Relaxed crystal structures

RbSb4O6I (P6/mmm), relaxed in HSE06:
{"group": "P6/mmm", "cell": {"a": 5.778, "c": 9.943}, "sites": [["Rb", "1a", 0, 0, 0], ["Sb", "4h", "1/3", "2/3", 0.2904], ["O", "6i", 0.5, 0, 0.1854], ["I", "1b", 0, 0, 0.5]]}

LiSb3O8 (P2), relaxed in LDA:
{"group": "P2", "cell": {"a": 4.614, "b": 5.612, "c": 5.035, "beta": 88.11}, "sites": [["Li", "1a", 0, 0.17, 0], ["Sb", "1b", 0, 0.8506, 0.5], ["Sb", "1c", 0.5, 0.6526, 0], ["Sb", "1d", 0.5, 0.319, 0.5], ["O", "2e", 0.2854, 0.3908, 0.1857], ["O", "2e", 0.2303, 0.0999, 0.6685], ["O", "2e", 0.2563, 0.6066, 0.6729], ["O", "2e", 0.2405, 0.8804, 0.1723]]}

LiSb3O8 (P2), relaxed in HSE06:
{"group": "P2", "cell": {"a": 4.64, "b": 5.656, "c": 5.058, "beta": 88}, "sites": [["Li", "1a", 0, 0.17, 0], ["Sb", "1b", 0, 0.8533, 0.5], ["Sb", "1c", 0.5, 0.6526, 0], ["Sb", "1d", 0.5, 0.323, 0.5], ["O", "2e", 0.2918, 0.3925, 0.1866], ["O", "2e", 0.2303, 0.1033, 0.6611], ["O", "2e", 0.2575, 0.6121, 0.6728], ["O", "2e", 0.2401, 0.8747, 0.174]]}

NaSb3O8 (P2), relaxed in LDA:
{"group": "P2", "cell": {"a": 4.703, "b": 5.659, "c": 5.16, "beta": 87.31}, "sites": [["Na", "1a", 0, 0.17, 0], ["Sb", "1b", 0, 0.8333, 0.5], ["Sb", "1c", 0.5, 0.6438, 0], ["Sb", "1d", 0.5, 0.3115, 0.5], ["O", "2e", 0.3019, 0.386, 0.1936], ["O", "2e", 0.2369, 0.0819, 0.6467], ["O", "2e", 0.2523, 0.5946, 0.6776], ["O", "2e", 0.2407, 0.8618, 0.1752]]}

LaSb2O5N (Cm), relaxed in HSE06:
{"group": "Cm", "cell": {"a": 5.232, "b": 9.286, "c": 5.275, "beta": 89.25}, "sites": [["La", "2a", 0, 0, 0], ["Sb", "4b", -0.0066, 0.3388, 0.4917], ["N", "2a", 0.3665, 0, 0.2811], ["O", "4b", 0.8231, 0.1832, 0.2931], ["O", "2a", 0.6216, 0, 0.7157], ["O", "4b", 0.1767, 0.1942, 0.7078]]}

LiSb3O8 (C2/m), relaxed in LDA:
{"group": "C2/m", "cell": {"a": 9.303, "b": 6.152, "c": 4.68, "beta": 86.99}, "sites": [["Li", "2a", 0, 0, 0], ["Sb", "2b", 0, 0.5, 0], ["Sb", "4f", 0.25, 0.25, 0.5], ["O", "4i", 0.1573, 0, 0.3263], ["O", "4i", 0.1553, 0.5, 0.289], ["O", "8j", 0.9051, 0.2578, 0.2022]]}

Sb3O7(OH) (P1), relaxed in LDA:
{"group": "P1", "cell": {"a": 4.606, "b": 5.62, "c": 5.045, "alpha": 89.94, "beta": 87.82, "gamma": 91.21}, "sites": [["H", "1a", 0.1, 0.275, 0.19], ["Sb", "1a", 0.0165, 0.841, 0.5058], ["Sb", "1a", 0.51, 0.6461, -0.0059], ["Sb", "1a", 0.5288, 0.3027, 0.5149], ["O", "1a", 0.2951, 0.3637, 0.1984], ["O", "1a", 0.7255, 0.3861, 0.8307], ["O", "1a", 0.2663, 0.0748, 0.6722], ["O", "1a", 0.816, 0.1079, 0.3355], ["O", "1a", 0.2636, 0.5872, 0.6745], ["O", "1a", 0.7468, 0.5937, 0.3263], ["O", "1a", 0.2574, 0.8568, 0.179], ["O", "1a", 0.77, 0.873, 0.823]]}
